Relaxed structures: P42/nmc HfO2(001) on Pcca BiGaO3(100)

4 cells of HfO2(001) on 1 of BiGaO3(100), with [110] along [010]; the film is strained by +2.0% and −2.0% in the plane and +0.3% along its normal. The learned potential PET-MAD placed the film on the substrate, for up to three pairs of terminations. DFT then relaxed up to 6 Å on each side of the interface, with the rest of the substrate held and the rest of the film rigid, and the same atoms of each slab alone.

The interface (14 Bi, 14 Ga, 28 Hf and 98 O atoms), relaxed in r2SCAN+rVV10:
154
Lattice="5.1431 0 0 0 9.8779 0 0 0 50.4" pbc="T T F"
O 3.679 4.163 6.915
O 3.116 6.975 7.022
O 1.654 9.649 7.038
Bi 4.786 5.827 7.368
Bi 0.261 1.045 7.801
Ga 2.668 8.46 7.939
Ga 2.75 3.908 8.442
O 0.973 4.083 8.619
O 4.213 9.347 8.551
O 3.402 2.423 9.314
O 3.691 5.306 9.521
O 1.954 7.8 9.545
O 1.083 0.722 9.796
Bi 0.038 8.764 10.533
Ga 2.596 1.407 10.629
Bi 0.042 3.749 10.594
Ga 2.566 6.405 10.6
O 1.085 5.54 11.285
O 3.913 0.478 11.477
O 1.838 2.521 11.926
O 3.322 7.296 12.046
O 3.956 4.435 12.451
O 1.187 9.374 12.451
Bi 0 1.125 13.292
Ga 2.572 3.549 13.292
Bi 0 6.064 13.292
Ga 2.572 8.488 13.292
O 1.187 4.435 14.133
O 3.956 9.374 14.133
O 3.289 2.47 14.645
O 1.854 7.408 14.645
O 1.187 0.504 15.157
O 3.956 5.443 15.157
Ga 2.572 1.39 15.998
Bi 0 3.814 15.998
Ga 2.572 6.329 15.998
Bi 0 8.753 15.998
O 3.956 0.504 16.84
O 1.187 5.443 16.84
O 1.854 2.47 17.352
O 3.289 7.408 17.352
O 3.956 4.435 17.864
O 1.187 9.374 17.864
Bi 0 1.125 18.705
Ga 2.572 3.549 18.705
Bi 0 6.064 18.705
Ga 2.572 8.488 18.705
O 1.187 4.435 19.546
O 3.956 9.374 19.546
O 3.181 2.487 20.124
O 1.895 7.354 20.061
O 1.111 0.47 20.585
O 4.133 5.518 20.747
Bi 0.05 3.675 21.338
Ga 2.599 6.327 21.437
Ga 2.464 1.363 21.45
Bi 5.06 8.736 21.471
O 3.817 0.433 22.237
O 1.565 5.044 22.303
O 1.768 2.349 22.911
O 3.094 7.419 22.898
O 4.278 3.871 23.266
O 0.975 9.386 23.271
Ga 2.461 3.919 23.566
Bi 4.87 1.153 24.147
Ga 2.281 8.481 24.231
Bi 4.663 5.963 24.356
O 2.754 5.021 25
O 3.491 9.56 25.17
O 1.208 7.529 25.439
O 0.859 0.289 25.869
O 3.55 2.302 25.895
O 0.43 4.835 25.985
O 3.725 7.085 25.99
Hf 4.942 8.576 26.71
Hf 2.066 6.049 26.772
Hf 2.41 1.004 26.941
Hf 4.65 3.476 27.133
O 1.116 2.373 27.691
O 3.171 4.643 27.874
O 3.633 9.598 27.904
O 0.587 7.131 27.96
O 0.999 9.653 28.427
O 3.065 7.036 28.457
O 3.554 2.183 28.557
O 0.603 4.605 28.626
Hf 4.435 5.923 29.422
Hf 2.01 3.393 29.474
Hf 1.901 8.214 29.547
Hf 4.61 0.755 29.575
O 0.928 1.942 30.418
O 3.463 4.476 30.511
O 3.298 9.397 30.517
O 0.674 6.939 30.575
O 3.478 1.919 31.128
O 3.278 6.982 31.057
O 0.714 9.43 31.071
O 0.952 4.346 31.153
Hf 2.015 0.821 32.109
Hf 4.587 3.291 32.109
Hf 2.015 5.76 32.109
Hf 4.587 8.23 32.109
O 0.732 2.058 33.14
O 3.303 4.528 33.14
O 0.732 6.997 33.14
O 3.303 9.467 33.14
O 3.304 2.058 33.661
O 0.733 4.528 33.661
O 3.304 6.997 33.661
O 0.733 9.467 33.661
Hf 4.587 0.822 34.693
Hf 2.016 3.291 34.693
Hf 4.587 5.761 34.693
Hf 2.016 8.23 34.693
O 0.734 2.054 35.726
O 3.305 4.524 35.726
O 0.734 6.993 35.726
O 3.305 9.462 35.726
O 3.304 2.054 36.245
O 0.732 4.524 36.245
O 3.304 6.993 36.245
O 0.732 9.463 36.245
Hf 2.015 0.821 37.277
Hf 4.587 3.291 37.277
Hf 2.015 5.76 37.277
Hf 4.587 8.23 37.277
O 0.74 2.066 38.285
O 3.312 4.536 38.285
O 0.74 7.005 38.285
O 3.312 9.475 38.285
O 3.31 2.063 38.897
O 0.738 4.533 38.897
O 3.31 7.002 38.897
O 0.738 9.472 38.897
Hf 4.579 0.815 39.892
Hf 2.007 3.285 39.892
Hf 4.579 5.754 39.892
Hf 2.007 8.224 39.892
O 0.742 2.035 40.861
O 3.313 4.504 40.861
O 0.742 6.974 40.861
O 3.313 9.443 40.861
O 3.317 2.032 41.604
O 0.746 4.502 41.604
O 3.317 6.971 41.604
O 0.746 9.441 41.604
Hf 2.026 0.801 42.535
Hf 4.597 3.271 42.535
Hf 2.026 5.74 42.535
Hf 4.597 8.21 42.535
O 0.741 2.036 43.476
O 3.313 4.505 43.476
O 0.741 6.974 43.476
O 3.313 9.444 43.476

The strained slab of P42/nmc HfO2(001) alone (28 Hf and 56 O atoms), relaxed in r2SCAN+rVV10:
84
Lattice="5.1431 0 0 0 9.8779 0 0 0 30.72" pbc="T T F"
O 3.675 2.328 6.577
O 1.1 4.799 6.58
O 3.676 7.268 6.576
O 1.103 9.735 6.579
Hf 2.405 1.123 7.502
Hf 4.973 3.593 7.507
Hf 2.404 6.064 7.501
Hf 4.975 8.531 7.506
O 1.014 2.253 8.418
O 3.576 4.723 8.421
O 1.013 7.192 8.42
O 3.582 9.663 8.421
O 3.458 2.176 9.228
O 0.875 4.639 9.23
O 3.457 7.114 9.227
O 0.881 9.581 9.229
Hf 4.598 0.799 10.189
Hf 2.027 3.269 10.185
Hf 4.596 5.739 10.19
Hf 2.027 8.207 10.186
O 0.768 2.038 11.173
O 3.333 4.508 11.175
O 0.766 6.977 11.173
O 3.336 9.446 11.174
O 3.33 2.03 11.786
O 0.753 4.503 11.788
O 3.328 6.97 11.786
O 0.755 9.44 11.788
Hf 2.02 0.817 12.793
Hf 4.592 3.286 12.793
Hf 2.02 5.755 12.793
Hf 4.592 8.225 12.793
O 0.737 2.054 13.824
O 3.309 4.523 13.824
O 0.737 6.993 13.824
O 3.309 9.462 13.824
O 3.309 2.054 14.344
O 0.738 4.523 14.344
O 3.309 6.993 14.344
O 0.738 9.462 14.344
Hf 4.592 0.817 15.377
Hf 2.021 3.287 15.377
Hf 4.592 5.756 15.377
Hf 2.021 8.226 15.377
O 0.739 2.049 16.409
O 3.311 4.519 16.409
O 0.739 6.988 16.409
O 3.311 9.458 16.409
O 3.309 2.05 16.929
O 0.737 4.519 16.929
O 3.309 6.989 16.929
O 0.737 9.458 16.929
Hf 2.02 0.817 17.961
Hf 4.592 3.286 17.961
Hf 2.02 5.755 17.961
Hf 4.592 8.225 17.961
O 0.745 2.062 18.968
O 3.317 4.531 18.968
O 0.745 7.001 18.968
O 3.317 9.47 18.968
O 3.315 2.059 19.581
O 0.743 4.528 19.581
O 3.315 6.998 19.581
O 0.743 9.467 19.581
Hf 4.584 0.811 20.575
Hf 2.013 3.28 20.575
Hf 4.584 5.75 20.575
Hf 2.013 8.219 20.575
O 0.747 2.03 21.544
O 3.318 4.5 21.544
O 0.747 6.969 21.544
O 3.318 9.438 21.544
O 3.322 2.027 22.288
O 0.751 4.497 22.288
O 3.322 6.966 22.288
O 0.751 9.436 22.288
Hf 2.031 0.797 23.218
Hf 4.602 3.266 23.218
Hf 2.031 5.736 23.218
Hf 4.602 8.205 23.218
O 0.746 2.031 24.159
O 3.318 4.5 24.159
O 0.746 6.97 24.159
O 3.318 9.439 24.159
